Relaxed structures from a DFT study of an O vacancy near the interface of amorphous HfO2 on amorphous InGa3Zn2O8

They can include metastable forms and reference structures, such as a clean host or a free molecule. Learned potentials proposed many of the starting structures, and made any amorphous part.

A periodic cell (Ga30Hf40In10O159Zn20), relaxed in HSE06:
259
Lattice="11 0 0 0 11 0 0 0 25.96" pbc="T T T"
Ga 0.841 4.867 0.177
O 0.578 1.363 0.424
O 4.213 0.018 0.639
Ga 1.776 9.388 0.581
O 4.429 5.725 0.706
O 0.52 8.058 0.778
O 10.219 5.857 0.937
Zn 4.68 1.915 0.99
O 3.407 8.471 0.988
In 9.716 2.476 1.143
O 7.743 9.978 1.235
O 7.111 5.911 1.643
Zn 7.123 8.038 1.604
Zn 7.256 0.882 1.665
O 1.754 5.529 1.702
In 9.767 9.896 1.833
O 0.97 10.392 1.942
Zn 5.546 4.639 1.985
O 6.126 2.699 2.116
Ga 4.457 9.783 2.063
Ga 1.338 1.317 2.187
O 3.08 2.052 2.197
Ga 0.439 6.795 2.237
O 9.035 7.791 2.299
O 0.48 3.054 2.406
Ga 8.827 5.708 2.405
O 9.208 0.922 2.571
O 8.864 3.836 2.567
Zn 2.551 3.867 2.728
In 3.377 6.843 2.689
O 5.769 0.037 2.839
O 5.285 8.008 2.819
O 1.586 7.894 3.158
O 4.156 4.952 3.401
O 3.28 10.185 3.425
Zn 7.393 3.12 3.538
O 10.414 5.893 3.599
Zn 4.019 0.988 3.73
Ga 1.418 9.699 3.77
Ga 0.008 4.095 3.887
O 10.323 9.671 3.942
O 1.063 0.781 4.103
O 7.799 6.234 4.235
Ga 6.27 7.454 4.274
Ga 6.707 10.569 4.324
O 1.749 4.278 4.538
In 9.312 7.892 4.459
O 7.365 8.898 4.525
In 9.945 0.805 4.631
O 3.22 6.815 4.957
O 10.125 2.992 5.069
O 6.518 3.648 5.095
O 7.919 0.647 5.216
O 3.599 2.086 5.188
Ga 3.31 5.011 5.214
O 5.464 0.007 5.633
O 1.581 9.325 5.605
Ga 7.067 5.24 5.701
O 5.83 6.633 5.831
In 1.894 1.254 6.015
Zn 5.061 2.809 6.151
Ga 2.861 8.101 6.174
O 9.745 7.91 6.469
O 10.773 0.35 6.639
Ga 4.406 9.926 6.716
Ga 10.511 3.477 6.806
O 4.091 4.478 6.807
Zn 0.063 9.327 6.795
Ga 6.947 0.397 6.876
O 1.149 2.743 7.25
O 8.053 5.087 7.219
O 10.644 5.247 7.174
O 3.07 0.1 7.399
Zn 5.662 7.678 7.421
O 6.292 2.027 7.497
Ga 9.205 6.552 7.616
O 2.057 7.465 7.745
O 9.318 2.509 7.811
O 6.011 9.78 7.791
O 8.303 10.762 8.011
Ga 9.843 0.776 8.222
Zn 0.988 5.928 8.267
O 7.537 7.463 8.29
In 7.693 3.494 8.629
Ga 4.205 4.721 8.693
O 0.512 9.75 8.718
O 4.612 6.731 8.822
Ga 7.622 9.236 8.858
Ga 2.277 10.375 8.894
Zn 1.76 2.658 8.997
Zn 5.352 1.734 9.151
O 3.751 2.927 9.168
O 10.27 6.828 9.239
O 6.018 4.593 9.399
Ga 2.914 7.414 9.428
O 2.458 5.466 9.578
O 3.522 9.2 9.598
O 1.938 0.8 9.969
Ga 10.831 8.624 10.037
O 9.87 0.957 10.092
O 7.107 2.068 10.119
In 6.37 6.573 10.091
O 9.05 9.196 10.184
O 6.464 8.898 10.379
O 4.776 0.612 10.546
O 8.866 4.134 10.476
O 1.432 7.783 10.642
O 1.133 3.166 10.739
Ga 9.563 5.84 10.697
Ga 4.872 9.823 10.758
Ga 8.254 0.928 11.012
Zn 0.467 0.393 11.108
In 3.314 1.967 11.185
O 8.123 6.807 11.177
Ga 1.879 4.808 11.374
Zn 7.313 3.492 11.602
O 3.547 3.983 11.716
O 0.008 5.318 11.7
Ga 7.968 8.772 11.675
O 5.153 6.642 11.806
O 0.175 9.568 11.879
In 10.317 3.109 12.019
O 7.658 10.657 12.193
O 8.378 2.062 12.515
Ga 4.746 5.047 12.51
Ga 1.188 8.003 12.518
O 4.621 9.357 12.462
O 0.051 1.268 12.812
O 2.155 6.288 12.841
O 2.912 0.934 12.926
O 6.237 4.1 12.979
Zn 5.752 7.957 13.205
O 1.305 3.682 13.346
O 10.644 7.379 13.428
O 7.644 8.217 13.365
Zn 10.444 10.393 13.466
Zn 3.492 10.19 13.665
O 9.734 4.164 13.807
Hf 0.286 5.478 13.868
Hf 7.447 0.769 14.088
Hf 1.618 1.91 14.096
O 2.159 8.594 14.073
O 4.332 5.233 14.359
Zn 8.971 7.446 14.536
O 5.771 2.001 14.717
Hf 3.204 6.893 14.73
O 8.972 10.661 14.71
Hf 5.747 3.99 15.046
O 4.956 7.897 14.972
O 0.575 10.765 15.062
O 8.51 2.102 15.337
O 6.151 10.59 15.278
O 1.685 5.645 15.377
O 3.081 2.433 15.495
O 3.32 10.565 15.549
O 7.342 5.02 15.596
O 10.098 5.913 15.61
O 0.457 2.163 15.753
Hf 9.148 4.06 15.806
Hf 9.984 0.827 16.097
Hf 4.633 0.966 16.115
O 7.981 7.87 16.15
Hf 1.594 9.426 16.169
Hf 6.187 8.831 16.433
O 2.734 7.657 16.612
O 0.014 8.078 16.71
O 5.425 3.941 17.042
Hf 1.854 2.969 17.144
O 10.968 4.084 17.057
Hf 0.682 6.164 17.076
O 10.131 10.359 17.49
O 5.967 1.195 17.614
O 5.507 7.16 17.565
O 8.462 4.253 17.727
Hf 9.149 8.471 17.741
Hf 6.859 5.585 17.816
O 9.557 1.814 17.872
O 3.517 1.854 17.88
O 4.962 9.687 17.921
O 7.504 9.666 17.898
O 2.178 10.057 17.906
O 2.179 4.808 18.01
Hf 3.702 8.059 18.447
O 1.081 1.754 18.547
O 8.252 6.821 18.685
Hf 5.285 2.815 18.808
Hf 10.072 3.628 18.908
O 10.762 5.742 18.913
O 1.673 7.499 19
Hf 10.088 0.4 19.241
Hf 6.409 10.913 19.203
Hf 2.687 0.482 19.31
O 6.122 4.716 19.449
O 10.139 8.414 19.545
O 3.841 6.406 19.655
O 6.917 2.079 19.808
Hf 1.783 5.608 19.916
O 4.633 0.925 19.981
O 3.285 9.396 20.098
O 8.365 10.796 20.087
O 0.794 10.765 20.16
O 0.747 3.88 20.325
O 8.892 4.508 20.305
O 9.907 2.052 20.44
O 4.193 3.433 20.435
Hf 9.457 6.496 20.451
Hf 0.969 8.758 20.506
O 6.138 9.746 20.909
O 2.371 1.577 21.128
Hf 4.721 5.318 21.192
Hf 7.557 3.293 21.271
O 0.399 6.777 21.268
O 8.058 7.689 21.323
Hf 0.576 2.271 21.529
O 2.651 5.602 21.745
Hf 8.1 9.637 21.774
Hf 4.375 9.053 21.878
O 10.262 9.491 21.907
Hf 4.2 2.009 22.003
O 6.614 4.934 22.001
O 5.272 7.189 21.991
O 2.27 8.439 22.139
O 6.205 2.171 22.515
O 9.107 5.753 22.539
O 4.251 10.971 22.536
O 8.678 2.806 22.896
O 4.21 3.971 22.897
Hf 7.197 6.719 22.954
O 0.482 3.458 23.13
Hf 1.605 6.773 23.064
O 0.417 0.943 23.242
O 7.093 8.772 23.412
O 8.659 10.755 23.467
Hf 10.657 10.155 23.722
Hf 9.675 4.329 23.815
O 0.303 8.208 23.929
O 3.134 1.711 24.025
O 4.199 8.915 24.03
Hf 7.066 2.254 24.41
O 3.053 6.365 24.413
O 0.271 5.798 24.508
O 5.731 6.01 24.458
Hf 3.895 10.86 24.559
O 6.081 0.347 24.715
Hf 1.241 2.17 24.698
Hf 4.095 4.499 24.779
O 8.36 6.818 24.782
O 8.001 4.019 24.963
O 1.887 10.316 24.973
Hf 7.481 9.952 25.073
O 5.387 3.034 25.399
Hf 10.168 7.391 25.367
Hf 4.546 7.454 25.407
O 10.636 3.513 25.533
O 2.292 3.825 25.477
O 9.618 9.459 25.476
Zn 7.177 5.539 25.742
O 8.196 1.423 25.924
O 6.181 8.48 25.918

A periodic cell (Ga60Hf80In20O319Zn40, charge +2), relaxed in HSE06:
519
Lattice="11 11 0 -11 11 0 0 0 25.96" pbc="T T T"
O -4.762 8.393 -0.002
Ga 0.842 4.859 0.118
Ga 0.851 15.857 0.164
O 0.563 1.299 0.374
O 0.671 12.33 0.441
Ga -9.209 9.354 0.507
Ga 1.802 9.375 0.57
O -6.755 11.01 0.65
O 0.734 18.88 0.619
O 4.548 5.736 0.728
O 4.275 11.005 0.681
O 4.428 16.77 0.748
O -0.73 5.858 0.928
O 0.492 8.103 0.915
O -7.565 8.492 0.926
O 3.453 8.46 0.937
O -0.794 16.769 0.91
Zn -6.291 12.908 0.954
Zn 4.748 12.902 0.985
In -1.278 2.44 1.09
In -1.242 13.429 1.098
O 7.785 9.89 1.275
O -3.361 9.998 1.288
O 1.834 5.516 1.585
Zn 7.164 8.009 1.609
O -3.86 5.838 1.691
Zn 7.269 11.83 1.679
Zn -3.758 11.882 1.655
O 1.714 16.487 1.733
O -3.772 16.967 1.661
Zn -4.014 7.973 1.77
In -1.298 9.808 1.819
In 9.8 9.915 1.878
O -10.027 10.326 1.905
O 1.083 10.349 2.013
Zn -5.339 15.573 2.01
Ga 4.54 9.742 2.074
Ga -6.564 9.793 2.089
Ga -9.656 12.265 2.132
O -7.92 13.038 2.134
O -4.848 13.651 2.141
O 6.182 13.668 2.109
Zn 5.61 15.639 2.054
Ga 1.41 12.279 2.181
Ga 0.351 17.846 2.203
O 0.503 2.991 2.318
Ga 0.575 6.751 2.272
O -2.085 7.784 2.306
O 3.169 13.014 2.301
O -1.501 18.789 2.279
In 3.54 6.746 2.398
O 0.563 14 2.45
Ga -2.1 16.536 2.427
In 3.337 17.802 2.442
Ga -2.121 5.735 2.487
O -1.673 11.869 2.451
O -2.168 14.696 2.533
O -1.998 3.818 2.592
Zn 2.483 3.849 2.579
O 9.2 11.917 2.59
Zn 2.575 14.865 2.662
O 5.324 7.982 2.833
O -5.856 8.087 2.871
O 5.818 11.034 2.912
O -5.286 11.077 2.962
O 1.848 7.743 3.234
O 1.573 18.855 3.167
O 4.146 4.943 3.357
O -7.748 10.21 3.447
O 4.143 15.94 3.358
O -0.418 5.85 3.531
O 3.408 10.126 3.498
Zn 7.511 14.038 3.489
Zn -3.512 13.865 3.627
O -0.517 16.759 3.612
Ga 1.616 9.609 3.703
Zn -6.994 12.05 3.65
Zn 4.093 11.965 3.706
Ga -0.086 4.018 3.765
Ga -9.574 9.679 3.763
O -0.895 9.676 3.94
Ga 0.178 15.055 3.941
O -0.612 20.71 4.029
O 7.59 8.846 4.138
O 1.178 11.725 4.119
O -9.925 11.786 4.077
O -3.081 17.21 4.204
O -2.835 6.093 4.275
Ga 6.38 7.482 4.281
Ga 6.846 10.484 4.32
O 1.701 4.173 4.417
Ga -4.311 10.675 4.44
In -1.532 18.824 4.431
In -2.04 7.999 4.489
In -0.969 11.781 4.47
O 1.923 15.114 4.638
Ga -5.612 7.884 4.705
O -3.983 8.912 4.691
In 9.957 11.805 4.653
O -3.03 11.988 4.931
O 6.512 14.68 4.93
O 3.385 17.906 4.877
O -0.872 2.972 5.071
Ga 3.268 4.766 5.071
O -0.752 13.935 5.064
O -4.414 14.641 5.077
O 7.901 11.692 5.228
O -7.338 13.055 5.192
Ga 3.44 16.079 5.151
O 3.309 6.65 5.431
Ga -3.792 5.231 5.529
O 1.311 9.128 5.488
O 3.924 12.48 5.598
O 1.603 20.326 5.63
O -5.155 6.437 5.705
Ga -3.816 16.221 5.657
O 6.027 6.676 5.844
O 5.769 10.261 5.774
O -5.183 11.265 5.95
In -9.083 12.269 5.967
In 1.747 12.338 6.013
Ga 2.027 7.64 6.068
Zn -5.898 13.852 6.177
Zn 5.179 13.98 6.157
Ga 2.725 19.024 6.155
O -6.458 8.684 6.334
O -1.326 7.913 6.447
O -1.182 18.842 6.449
O -0.274 11.387 6.556
O -0.235 0.345 6.664
O 4.107 4.447 6.659
Zn -0.193 9.433 6.718
Ga 4.361 10.942 6.704
Ga -0.449 3.494 6.79
Ga -3.578 12.047 6.771
Ga -0.606 14.402 6.835
O 4.059 15.464 6.796
Zn 0.018 20.346 6.768
Ga 6.962 11.485 6.937
Zn 4.565 6.312 7
Ga -6.275 10.367 7.094
O 1.195 2.755 7.218
O -3.032 5.177 7.223
O -0.379 5.259 7.23
O 2.634 10.778 7.196
O -0.396 16.157 7.231
O 1.043 13.704 7.346
O -2.954 16.066 7.262
Zn -5.342 7.244 7.407
O -7.964 11.048 7.367
O 6.468 13.243 7.388
Ga -1.873 6.602 7.612
O -4.664 13.293 7.587
O -1.907 13.318 7.631
Ga -1.781 17.54 7.642
O 2.086 18.351 7.726
O -1.628 2.53 7.828
O -2.688 10.725 7.775
O 1.872 7.443 7.856
O 8.282 10.661 7.971
O 5.487 10.953 8.134
O -3.61 7.626 8.243
Ga 9.813 11.782 8.223
Ga -1.12 11.646 8.255
Zn 0.974 16.822 8.312
O -3.346 18.464 8.321
Zn 0.824 5.861 8.526
In -3.29 3.543 8.595
O -5.201 10.404 8.561
O 0.301 9.823 8.685
In -3.317 14.559 8.723
O 0.502 20.665 8.692
Ga 4.201 15.645 8.763
O 4.459 6.481 8.927
O -6.436 6.621 8.874
Ga 7.832 9.157 8.927
Ga -3.581 9.395 8.867
Ga 2.146 10.233 8.883
Ga -8.772 10.326 8.871
Zn 1.768 2.631 8.979
Zn 1.778 13.604 9.048
O 3.772 13.843 9.124
Zn -5.507 12.452 9.195
Zn 5.403 12.63 9.153
O -7.217 13.819 9.195
O -0.864 6.875 9.271
O -0.68 17.807 9.258
Ga 2.826 7.377 9.526
O -7.511 9.158 9.531
O 6.027 15.587 9.49
Ga 2.894 18.354 9.455
Ga 4.179 4.583 9.553
O 3.495 9.149 9.552
O 2.421 16.392 9.607
O 2.288 5.482 9.767
O -4.904 15.6 9.795
O 1.977 11.707 9.938
O -9.09 11.759 9.927
In 6.389 6.71 9.975
O 7.145 13.038 10.04
Ga -0.34 8.7 10.05
O 9.846 11.918 10.084
O -1.107 11.986 10.078
O -3.834 13.011 10.112
Ga -0.11 19.581 10.069
In -4.681 6.596 10.179
O -2.112 9.321 10.153
O 6.482 8.974 10.266
O 9.138 9.193 10.274
O -2.169 4.135 10.473
O -4.619 8.815 10.485
O -2.1 15.136 10.457
O 1.313 7.892 10.621
Ga -1.503 5.842 10.742
Ga -6.181 9.837 10.718
Ga 4.861 9.888 10.692
Ga -1.438 16.855 10.72
O 1.464 18.747 10.677
O 1.229 3.105 10.781
O -6.22 11.65 10.774
O 4.874 11.691 10.798
O 1.149 14.076 10.785
Ga 8.221 11.906 11.009
Zn -10.542 11.404 11.114
Zn 0.508 11.444 11.144
Ga -2.702 11.925 11.059
O -2.901 6.847 11.208
In 3.319 12.934 11.226
In -7.741 12.951 11.19
O -2.876 17.841 11.169
Ga 1.858 15.739 11.435
O 3.717 4.155 11.476
Ga 1.837 4.771 11.543
Zn 7.189 14.45 11.509
Zn -3.758 14.509 11.559
O -0.069 5.252 11.714
O 5.181 6.733 11.737
Ga -3.107 8.807 11.704
Ga 7.986 8.759 11.721
O 3.551 14.955 11.706
O -0.001 16.281 11.71
O -5.925 6.623 11.848
O 0.037 9.601 11.871
O 0.25 20.584 11.907
In -0.776 3.107 11.995
In -0.728 14.129 12.056
O 7.664 10.627 12.193
O -3.336 10.678 12.242
O -6.559 9.296 12.404
O 4.556 9.341 12.382
Ga 4.862 5.158 12.511
Ga 1.092 8.049 12.513
O -2.661 13.105 12.524
O 8.314 13.066 12.489
Ga 4.716 16.023 12.55
Ga 1.213 18.998 12.559
O 0.035 1.322 12.801
O 2.089 6.341 12.822
O -0.028 12.28 12.819
O 2.776 11.874 12.91
O 2.147 17.271 12.881
O -8.125 11.985 12.966
O -4.727 15.143 13.021
O 6.232 15.091 12.964
Zn -5.343 7.998 13.193
Zn 5.721 8.028 13.186
O 1.446 3.781 13.289
O 1.289 14.68 13.346
O -0.443 7.368 13.396
O -3.443 8.23 13.388
O 7.618 8.208 13.396
O -0.376 18.371 13.401
Zn -0.646 10.435 13.478
Zn -0.533 21.405 13.473
Zn 3.467 10.179 13.631
Zn -7.528 10.22 13.669
O -1.187 4.088 13.85
O -1.284 15.187 13.832
Hf 0.248 5.509 13.889
Hf 0.277 16.484 13.893
Hf 1.591 1.989 14.092
O 2.087 8.614 14.057
Hf -3.588 11.813 14.116
Hf 7.422 11.771 14.088
Hf 1.559 12.89 14.118
O 2.132 19.576 14.133
O 4.298 5.265 14.306
O 4.334 16.209 14.398
Zn -2.113 7.43 14.534
Zn -2.039 18.431 14.556
Hf 3.164 6.931 14.711
O 8.971 10.676 14.687
O -5.266 13.04 14.73
O 5.734 12.991 14.717
O -2.08 10.68 14.756
Hf 3.198 17.875 14.765
O 4.921 7.919 14.95
O -6.072 7.914 14.99
Hf 5.786 14.982 15.042
O -10.43 10.797 15.078
O 0.547 10.81 15.054
Hf -5.285 15.026 15.061
O -4.884 10.62 15.278
O 6.14 10.585 15.263
O 8.468 13.101 15.338
O 1.666 5.666 15.372
O -2.524 13.129 15.361
O 1.672 16.624 15.404
O 3.305 10.544 15.526
O 3.027 13.389 15.497
O -7.959 13.457 15.509
O -3.623 5.02 15.577
O -0.921 5.915 15.611
O -7.688 10.577 15.551
O -3.682 16.042 15.626
O -0.912 16.934 15.627
O 0.408 2.22 15.732
Hf -1.833 4.038 15.835
O 0.394 13.201 15.76
Hf -1.866 15.078 15.829
Hf -1.052 11.847 16.122
Hf 9.967 11.836 16.087
Hf -6.392 11.988 16.125
Hf 4.606 11.95 16.118
O -3.048 7.863 16.172
Hf -9.414 9.432 16.165
Hf 1.559 9.46 16.168
O -3.031 18.873 16.165
Hf 6.175 8.836 16.426
Hf -4.83 8.852 16.435
O 2.702 7.679 16.598
O 2.707 18.641 16.634
O -0.006 8.089 16.703
O 0.002 19.097 16.718
O -5.611 14.956 17.047
O 5.442 14.957 17.031
O -0.026 4.113 17.081
Hf 0.685 6.19 17.088
Hf 1.832 13.982 17.146
O -0.046 15.103 17.079
Hf 0.683 17.188 17.099
Hf 1.836 2.985 17.162
O -0.852 10.367 17.497
O 10.104 10.378 17.488
O -5.506 7.179 17.565
O 5.486 7.174 17.551
O -5.05 12.205 17.62
O 5.959 12.204 17.605
O -2.543 4.273 17.734
Hf -1.86 8.485 17.742
O -2.554 15.259 17.745
Hf -4.142 5.614 17.807
Hf -4.145 16.606 17.818
Hf -1.863 19.484 17.751
O -1.448 1.846 17.856
O -6.039 9.698 17.939
O -3.493 9.7 17.887
O 4.94 9.708 17.895
O 7.484 9.673 17.895
O -8.815 10.05 17.906
O 2.161 10.08 17.903
O -1.473 12.812 17.9
O -7.5 12.865 17.89
O 3.512 12.872 17.882
O 2.184 4.827 18.016
O 2.179 15.81 18.025
Hf 3.689 8.077 18.43
O 1.058 1.745 18.543
Hf -7.311 8.07 18.452
O 1.07 12.769 18.551
O -2.75 6.843 18.694
O -2.757 17.831 18.695
Hf -5.725 13.83 18.809
Hf 5.288 13.833 18.792
Hf -0.937 3.653 18.918
O -0.238 5.765 18.925
Hf -0.935 14.626 18.921
O -0.241 16.742 18.927
O 1.664 7.511 18.993
O 1.661 18.496 19.005
Hf -4.598 10.922 19.209
Hf 6.416 10.931 19.197
Hf 10.096 11.431 19.228
Hf -0.933 11.391 19.26
Hf -8.319 11.477 19.311
Hf 2.683 11.499 19.307
O -4.897 15.737 19.446
O 6.105 15.748 19.432
O -0.862 19.408 19.547
O -0.865 8.443 19.55
O 3.841 6.44 19.662
O 3.839 17.431 19.671
O -4.091 13.089 19.809
O 6.916 13.091 19.802
Hf 1.787 5.623 19.924
Hf 1.779 16.603 19.924
O -6.372 11.932 19.99
O 4.636 11.927 19.979
O -7.728 9.406 20.104
O 3.278 9.41 20.088
O -2.649 10.793 20.116
O 8.376 10.807 20.082
O -10.212 10.769 20.151
O 0.783 10.786 20.184
O 0.75 3.893 20.318
O -2.125 4.526 20.298
O 0.74 14.873 20.337
O -2.114 15.509 20.313
O -1.11 2.077 20.442
O -6.816 14.445 20.432
O 4.206 14.433 20.43
Hf -1.544 6.511 20.453
Hf 0.969 8.773 20.507
O -1.105 13.048 20.456
Hf -1.536 17.493 20.452
Hf 0.962 19.76 20.512
O -4.869 9.741 20.922
O 6.151 9.748 20.9
O -8.633 12.585 21.122
O 2.385 12.576 21.134
Hf 4.736 5.332 21.176
Hf 4.731 16.321 21.177
O 0.404 6.798 21.28
O -2.952 7.689 21.332
Hf -3.436 14.284 21.276
Hf 7.577 14.283 21.273
O 0.403 17.771 21.273
O -2.924 18.695 21.331
Hf 0.573 2.283 21.52
Hf 0.582 13.25 21.523
O 2.657 16.583 21.745
O 2.66 5.62 21.753
Hf 4.388 9.064 21.848
Hf -2.922 9.629 21.801
Hf 8.122 9.645 21.772
Hf -6.631 9.043 21.872
O -0.745 9.467 21.939
O -0.725 20.502 21.899
O -4.381 4.918 21.997
O -5.724 7.177 22.019
O 5.283 7.196 22.003
Hf -6.796 13.002 21.983
Hf 4.222 13.004 21.986
O -4.376 15.934 21.995
O 2.27 8.459 22.143
O 2.278 19.427 22.144
O -1.89 5.738 22.508
O -6.758 10.965 22.526
O 4.271 10.971 22.537
O -4.792 13.164 22.516
O 6.224 13.157 22.523
O -1.885 16.735 22.549
O -2.315 2.807 22.91
O -2.318 13.787 22.906
O -6.779 14.97 22.886
O 4.221 14.956 22.894
Hf -3.775 17.716 22.947
Hf -3.79 6.695 22.954
O 0.481 3.462 23.123
Hf 1.619 6.795 23.066
O 0.507 14.427 23.129
Hf 1.617 17.755 23.06
O 0.431 0.941 23.216
O 0.43 11.914 23.258
O 7.12 8.777 23.42
O -3.89 8.736 23.456
O -2.349 10.733 23.502
O 8.694 10.747 23.483
Hf -0.365 10.146 23.738
Hf -0.309 21.146 23.722
Hf -1.329 4.347 23.82
Hf -1.301 15.306 23.813
O 0.277 19.178 23.884
O 0.347 8.23 24.022
O -6.77 8.925 24.025
O 4.225 8.924 24
O -7.844 12.715 24.02
O 3.178 12.705 24.035
O 3.067 6.354 24.432
Hf -3.909 13.239 24.402
Hf 7.089 13.234 24.408
O 3.083 17.343 24.399
O 0.275 5.807 24.485
O -5.239 5.962 24.487
O 5.76 5.99 24.452
Hf -7.084 10.868 24.547
O 0.281 16.765 24.492
Hf 3.95 10.866 24.565
Hf 1.249 2.156 24.67
Hf 4.111 4.482 24.75
O -4.927 11.336 24.711
O 6.11 11.323 24.724
Hf 1.287 13.143 24.691
O -2.577 6.727 24.76
Hf 4.119 15.486 24.762
O -2.634 17.831 24.784
O -9.106 10.314 24.924
O -2.968 3.972 25.011
O 1.952 10.326 25
O -2.966 15.002 24.983
Hf -3.54 9.934 25.125
Hf 7.533 9.939 25.081
Hf 4.606 7.468 25.315
Hf -0.826 7.371 25.422
Hf -6.413 7.454 25.363
O -5.587 14.042 25.405
O 5.409 14.02 25.4
Hf -0.806 18.376 25.361
O -0.343 3.491 25.51
O 2.311 3.809 25.455
O -1.412 9.435 25.536
O -0.32 14.459 25.518
O 2.323 14.811 25.503
O -1.318 20.445 25.506
Zn -3.779 16.537 25.747
Zn -3.78 5.52 25.784
O 6.202 8.489 25.925
O 8.204 12.343 25.932
O -2.795 12.379 25.897
